Relaxed structures: P6/mmm HfB2(0001) on R-3 ZnPdF6(01-12)

6 cells of HfB2(0001) on 2 of ZnPdF6(01-12), with [1-100] along [01-1-1]; the film is strained by +3.5% and −1.5% in the plane and −0.1% along its normal. The learned potential PET-MAD placed the film on the substrate, for up to three pairs of terminations. DFT then relaxed up to 6 Å on each side of the interface, with the rest of the substrate held and the rest of the film rigid, and the same atoms of each slab alone.

The interface (48 B, 72 F, 24 Hf, 12 Pd and 12 Zn atoms), relaxed in r2SCAN+rVV10:
168
Lattice="0 5.3466 0 -9.7287 0 0 0 0 50.4" pbc="T T F"
F -9.03 2.516 7.546
F -4.166 2.516 7.546
F -5.747 0.674 8.688
F -0.883 0.674 8.688
F -6.421 3.334 8.7
F -1.557 3.334 8.7
Pd -4.878 2.309 9.249
Pd -0.013 2.309 9.249
Zn -7.228 4.956 9.442
Zn -2.364 4.956 9.442
F -8.198 1.282 9.774
F -3.334 1.282 9.774
F -8.896 3.961 9.786
F -4.032 3.961 9.786
F -5.618 2.07 11.062
F -0.754 2.07 11.062
F -6.476 4.756 11.234
F -1.612 4.756 11.234
F -8.836 0.148 12.348
F -3.971 0.148 12.348
F -8.098 2.868 12.374
F -3.234 2.868 12.374
Zn -4.877 1.846 12.912
Zn -0.013 1.846 12.912
Pd -7.293 4.516 12.956
Pd -2.428 4.516 12.956
F -6.501 0.827 13.504
F -1.636 0.827 13.504
F -5.733 3.555 13.52
F -0.869 3.555 13.52
F -8.064 4.279 14.693
F -3.2 4.279 14.693
F -8.961 1.618 14.785
F -4.097 1.618 14.785
F -6.428 2.342 15.958
F -1.563 2.342 15.958
F -5.66 5.07 15.974
F -0.796 5.07 15.974
Pd -4.864 1.382 16.531
Pd 0 1.382 16.531
Zn -7.296 4.055 16.531
Zn -2.432 4.055 16.531
F -8.166 0.421 17.105
F -3.301 0.421 17.105
F -8.933 3.04 17.089
F -4.069 3.04 17.089
F -5.632 1.145 18.278
F -0.767 1.145 18.278
F -6.529 3.83 18.37
F -1.665 3.83 18.37
F -8.86 4.555 19.543
F -3.995 4.555 19.543
F -8.092 1.936 19.559
F -3.228 1.936 19.559
Zn -4.864 0.921 20.116
Zn 0 0.921 20.116
Pd -7.296 3.594 20.116
Pd -2.432 3.594 20.116
F -5.733 2.634 20.689
F -0.869 2.634 20.689
F -6.501 5.253 20.674
F -1.636 5.253 20.674
F -8.064 3.358 21.862
F -3.2 3.358 21.862
F -8.961 0.697 21.954
F -4.097 0.697 21.954
F -6.428 1.421 23.127
F -1.563 1.421 23.127
F -5.66 4.149 23.143
F -0.796 4.149 23.143
Pd -4.871 0.462 23.687
Pd -0.007 0.46 23.688
Zn -7.279 3.131 23.748
Zn -2.418 3.132 23.733
F -8.922 2.1 24.267
F -4.055 2.101 24.266
F -8.209 4.825 24.306
F -3.338 4.827 24.304
F -0.826 0.229 25.413
F -5.691 0.271 25.412
F -1.62 2.919 25.525
F -6.509 3.017 25.535
F -8.053 0.853 26.817
F -3.194 0.836 26.907
F -3.926 3.513 26.931
F -8.794 3.523 27.105
Zn -4.906 5.162 27.116
Zn -0.002 5.21 27.126
Pd -2.323 2.507 27.403
Pd -7.176 2.479 27.453
F -5.63 1.399 28.013
F -0.792 1.443 28.025
F -1.456 4.152 28.045
F -6.269 4.094 28.144
F -8.106 1.329 29.354
F -3.329 2.098 29.355
B -8.062 1.268 30.753
B -3.203 2.288 30.757
B -4.893 1.317 31.045
B -1.513 1.322 31.04
B -6.375 2.237 31.047
B -0.035 2.244 31.041
B -6.464 3.942 30.986
B -9.664 3.956 30.992
B -3.209 4.122 31.007
B -8.074 4.782 31.026
B -4.796 4.945 30.987
B -1.603 4.958 30.986
Hf -9.673 0.413 32.568
Hf -6.467 0.405 32.557
Hf -3.201 0.508 32.592
Hf -8.067 3.042 32.586
Hf -4.808 3.146 32.572
Hf -1.606 3.153 32.556
B -8.067 1.317 34.334
B -4.827 1.338 34.34
B -1.58 1.34 34.34
B -9.692 2.221 34.337
B -6.443 2.218 34.34
B -3.202 2.24 34.335
B -9.687 3.999 34.334
B -6.446 3.997 34.336
B -3.202 4.017 34.341
B -8.068 4.887 34.34
B -4.824 4.907 34.335
B -1.581 4.908 34.335
Hf -9.688 0.443 36.066
Hf -6.445 0.443 36.066
Hf -3.202 0.443 36.066
Hf -8.066 3.116 36.066
Hf -4.824 3.116 36.066
Hf -1.581 3.116 36.066
B -8.066 1.331 37.801
B -4.823 1.331 37.801
B -1.58 1.331 37.801
B -9.688 2.228 37.801
B -6.445 2.228 37.801
B -3.202 2.228 37.801
B -9.688 4.004 37.801
B -6.445 4.004 37.801
B -3.202 4.004 37.801
B -8.066 4.901 37.801
B -4.823 4.901 37.801
B -1.58 4.901 37.801
Hf -9.69 0.443 39.525
Hf -6.447 0.443 39.525
Hf -3.204 0.443 39.525
Hf -8.068 3.116 39.525
Hf -4.825 3.116 39.525
Hf -1.582 3.116 39.525
B -8.069 1.33 41.229
B -4.826 1.33 41.229
B -1.583 1.33 41.229
B -9.69 2.225 41.23
B -6.447 2.225 41.23
B -3.205 2.225 41.23
B -9.69 4.003 41.229
B -6.447 4.003 41.229
B -3.204 4.003 41.229
B -8.069 4.899 41.23
B -4.826 4.899 41.23
B -1.583 4.899 41.23
Hf -9.69 0.444 42.935
Hf -6.447 0.444 42.935
Hf -3.204 0.444 42.935
Hf -8.068 3.118 42.935
Hf -4.825 3.118 42.935
Hf -1.583 3.118 42.935

The strained slab of P6/mmm HfB2(0001) alone (48 B and 24 Hf atoms), relaxed in r2SCAN+rVV10:
72
Lattice="0 5.3466 0 -9.7287 0 0 0 0 25.6" pbc="T T F"
B -8.018 1.346 6.786
B -4.775 1.345 6.786
B -1.532 1.345 6.786
B -9.639 2.294 6.786
B -6.396 2.294 6.786
B -3.153 2.294 6.786
B -9.639 4.019 6.786
B -6.396 4.019 6.786
B -3.153 4.019 6.786
B -8.018 4.967 6.786
B -4.775 4.967 6.786
B -1.532 4.967 6.786
Hf -9.639 0.483 8.395
Hf -6.396 0.483 8.395
Hf -3.153 0.483 8.395
Hf -8.018 3.156 8.395
Hf -4.775 3.156 8.395
Hf -1.532 3.156 8.395
B -8.018 1.373 10.154
B -4.775 1.373 10.154
B -1.532 1.373 10.154
B -9.639 2.267 10.154
B -6.396 2.267 10.154
B -3.153 2.267 10.154
B -9.639 4.046 10.154
B -6.396 4.046 10.154
B -3.153 4.046 10.154
B -8.018 4.94 10.154
B -4.775 4.94 10.154
B -1.532 4.94 10.154
Hf -9.639 0.483 11.888
Hf -6.396 0.483 11.888
Hf -3.153 0.483 11.888
Hf -8.018 3.157 11.888
Hf -4.775 3.157 11.888
Hf -1.532 3.157 11.888
B -8.018 1.371 13.623
B -4.775 1.371 13.623
B -1.532 1.371 13.623
B -9.639 2.268 13.623
B -6.396 2.268 13.623
B -3.153 2.268 13.623
B -9.639 4.044 13.623
B -6.396 4.044 13.623
B -3.153 4.044 13.623
B -8.018 4.941 13.623
B -4.775 4.941 13.623
B -1.532 4.941 13.623
Hf -9.641 0.483 15.347
Hf -6.398 0.483 15.347
Hf -3.155 0.483 15.347
Hf -8.02 3.157 15.347
Hf -4.777 3.157 15.347
Hf -1.534 3.157 15.347
B -8.02 1.37 17.051
B -4.777 1.37 17.051
B -1.534 1.37 17.051
B -9.642 2.266 17.052
B -6.399 2.266 17.052
B -3.156 2.266 17.052
B -9.642 4.043 17.051
B -6.399 4.043 17.051
B -3.156 4.043 17.051
B -8.02 4.939 17.052
B -4.777 4.939 17.052
B -1.534 4.939 17.052
Hf -9.641 0.484 18.758
Hf -6.398 0.484 18.758
Hf -3.155 0.484 18.758
Hf -8.02 3.158 18.758
Hf -4.777 3.158 18.758
Hf -1.534 3.158 18.758
